Relaxed structures from a DFT study of SiH2Cl adsorbed on Ni(111)

They can include metastable forms and reference structures, such as a clean host or a free molecule. Learned potentials proposed many of the starting structures, and made any amorphous part.

A slab (ClH2Ni64Si, net moment 38.8 μB), relaxed in rev-vdW-DF2 with the first 32 atoms held:
68
Lattice="9.8909 0 0 -4.9455 8.5658 0 0 0 22.5" pbc="T T F"
Ni 0 0 6
Ni 2.473 0 6
Ni 4.946 0 6
Ni 7.418 0 6
Ni -1.236 2.141 6
Ni 1.236 2.141 6
Ni 3.709 2.141 6
Ni 6.182 2.141 6
Ni -2.473 4.283 6
Ni 0 4.283 6
Ni 2.473 4.283 6
Ni 4.946 4.283 6
Ni -3.709 6.424 6
Ni -1.236 6.424 6
Ni 1.236 6.424 6
Ni 3.709 6.424 6
Ni 0 1.428 8.019
Ni 2.473 1.428 8.019
Ni 4.946 1.428 8.019
Ni 7.418 1.428 8.019
Ni -1.236 3.569 8.019
Ni 1.236 3.569 8.019
Ni 3.709 3.569 8.019
Ni 6.182 3.569 8.019
Ni -2.473 5.71 8.019
Ni 0 5.71 8.019
Ni 2.473 5.71 8.019
Ni 4.946 5.71 8.019
Ni -3.709 7.852 8.019
Ni -1.236 7.852 8.019
Ni 1.236 7.852 8.019
Ni 3.709 7.852 8.019
Ni 3.703 0.706 10.049
Ni 6.188 0.711 10.029
Ni 8.663 0.713 10.021
Ni 0.012 2.847 10.038
Ni 2.474 2.848 10.037
Ni 7.432 2.85 10.026
Ni 4.951 2.85 10.026
Ni -1.23 4.992 10.026
Ni 1.244 4.991 10.031
Ni 3.716 4.992 10.034
Ni 6.191 4.996 10.027
Ni -2.47 7.149 10.045
Ni 0.005 7.136 10.026
Ni 2.483 7.136 10.03
Ni 4.955 7.137 10.021
Ni 1.25 0.717 10.063
Ni 6.199 2.14 12.025
Ni 8.648 2.129 12.031
Ni 3.753 2.156 12.011
Ni -2.463 4.273 12.025
Ni -0.007 4.31 12.023
Ni 2.497 4.307 12.033
Ni 4.963 4.28 12.029
Ni -1.221 6.411 12.015
Ni 1.248 6.427 12.027
Ni 3.715 6.416 12.028
Ni 6.178 6.399 12.016
Ni 4.914 8.525 12.037
Ni 0.025 8.561 12.02
Ni 2.472 8.559 12.029
Ni 1.261 2.215 12.111
Ni -2.443 8.538 12.14
H 1.391 2.539 13.63
Si 0.716 0.937 13.836
Cl -2.416 8.536 14.584
H -0.011 1.165 15.118

A slab (ClH2Ni64Si, net moment 38.6 μB), relaxed in rev-vdW-DF2 with the first 32 atoms held:
68
Lattice="9.8909 0 0 -4.9455 8.5658 0 0 0 22.5" pbc="T T F"
Ni 0 0 6
Ni 2.473 0 6
Ni 4.946 0 6
Ni 7.418 0 6
Ni -1.236 2.141 6
Ni 1.236 2.141 6
Ni 3.709 2.141 6
Ni 6.182 2.141 6
Ni -2.473 4.283 6
Ni 0 4.283 6
Ni 2.473 4.283 6
Ni 4.946 4.283 6
Ni -3.709 6.424 6
Ni -1.236 6.424 6
Ni 1.236 6.424 6
Ni 3.709 6.424 6
Ni 0 1.428 8.019
Ni 2.473 1.428 8.019
Ni 4.946 1.428 8.019
Ni 7.418 1.428 8.019
Ni -1.236 3.569 8.019
Ni 1.236 3.569 8.019
Ni 3.709 3.569 8.019
Ni 6.182 3.569 8.019
Ni -2.473 5.71 8.019
Ni 0 5.71 8.019
Ni 2.473 5.71 8.019
Ni 4.946 5.71 8.019
Ni -3.709 7.852 8.019
Ni -1.236 7.852 8.019
Ni 1.236 7.852 8.019
Ni 3.709 7.852 8.019
Ni 1.248 0.71 10.029
Ni 3.723 0.703 10.043
Ni 6.183 0.704 10.039
Ni 8.657 0.709 10.028
Ni 4.953 2.849 10.032
Ni 7.424 2.85 10.033
Ni 0.009 2.858 10.03
Ni 2.48 2.852 10.029
Ni -1.224 4.995 10.024
Ni 1.242 5.003 10.042
Ni 3.715 4.994 10.031
Ni 6.193 4.995 10.03
Ni -2.462 7.138 10.024
Ni 0.012 7.138 10.048
Ni 2.473 7.132 10.037
Ni 4.95 7.135 10.032
Ni 0.015 0.001 12.027
Ni 7.465 0.015 12.018
Ni -1.22 2.14 12.027
Ni 1.243 2.137 12.028
Ni 3.704 2.162 12.027
Ni 6.205 2.162 12.033
Ni -0.002 4.261 12.031
Ni 2.501 4.253 12.028
Ni 4.963 4.281 12.029
Ni 7.423 4.27 12.029
Ni -1.288 6.386 12.041
Ni 3.749 6.416 12.035
Ni 6.181 6.419 12.027
Ni -2.487 8.561 12.029
Ni 4.95 0.077 12.111
Ni 1.318 6.374 12.106
H 5.191 0.289 13.626
H 1.633 6.474 13.62
Si -0.045 7.093 13.681
Cl -0.286 6.949 15.716

A slab (ClH2Ni64Si, net moment 38.6 μB), relaxed in rev-vdW-DF2 with the first 32 atoms held:
68
Lattice="9.8909 0 0 -4.9455 8.5658 0 0 0 22.5" pbc="T T F"
Ni 0 0 6
Ni 2.473 0 6
Ni 4.946 0 6
Ni 7.418 0 6
Ni -1.236 2.141 6
Ni 1.236 2.141 6
Ni 3.709 2.141 6
Ni 6.182 2.141 6
Ni -2.473 4.283 6
Ni 0 4.283 6
Ni 2.473 4.283 6
Ni 4.946 4.283 6
Ni -3.709 6.424 6
Ni -1.236 6.424 6
Ni 1.236 6.424 6
Ni 3.709 6.424 6
Ni 0 1.428 8.019
Ni 2.473 1.428 8.019
Ni 4.946 1.428 8.019
Ni 7.418 1.428 8.019
Ni -1.236 3.569 8.019
Ni 1.236 3.569 8.019
Ni 3.709 3.569 8.019
Ni 6.182 3.569 8.019
Ni -2.473 5.71 8.019
Ni 0 5.71 8.019
Ni 2.473 5.71 8.019
Ni 4.946 5.71 8.019
Ni -3.709 7.852 8.019
Ni -1.236 7.852 8.019
Ni 1.236 7.852 8.019
Ni 3.709 7.852 8.019
Ni 1.235 0.708 10.039
Ni 3.715 0.711 10.027
Ni 6.195 0.708 10.038
Ni 8.661 0.704 10.05
Ni 0.006 2.848 10.03
Ni 7.425 2.848 10.03
Ni 2.477 2.852 10.029
Ni 4.953 2.851 10.028
Ni -1.229 4.994 10.029
Ni 1.247 5 10.031
Ni 3.716 4.993 10.015
Ni 6.184 4.999 10.03
Ni -2.47 7.136 10.036
Ni 0.011 7.136 10.036
Ni 2.482 7.148 10.042
Ni 4.951 7.147 10.043
Ni 4.926 0.002 12.025
Ni 3.716 2.145 12.027
Ni -1.229 2.184 12.02
Ni 1.261 2.161 12.03
Ni 6.173 2.16 12.029
Ni -2.464 4.288 12.025
Ni 0.011 4.287 12.027
Ni 2.483 4.274 12.024
Ni 4.954 4.273 12.022
Ni -3.683 6.402 12.038
Ni -1.226 6.417 12.03
Ni 1.23 6.404 12.038
Ni 3.719 6.36 12.036
Ni -2.435 8.565 12.027
Ni 0.082 0.031 12.119
Ni 7.356 0.033 12.118
H 0.151 0.297 13.649
H 7.309 0.321 13.647
Si 3.72 7.762 13.697
Cl 3.716 7.436 15.725
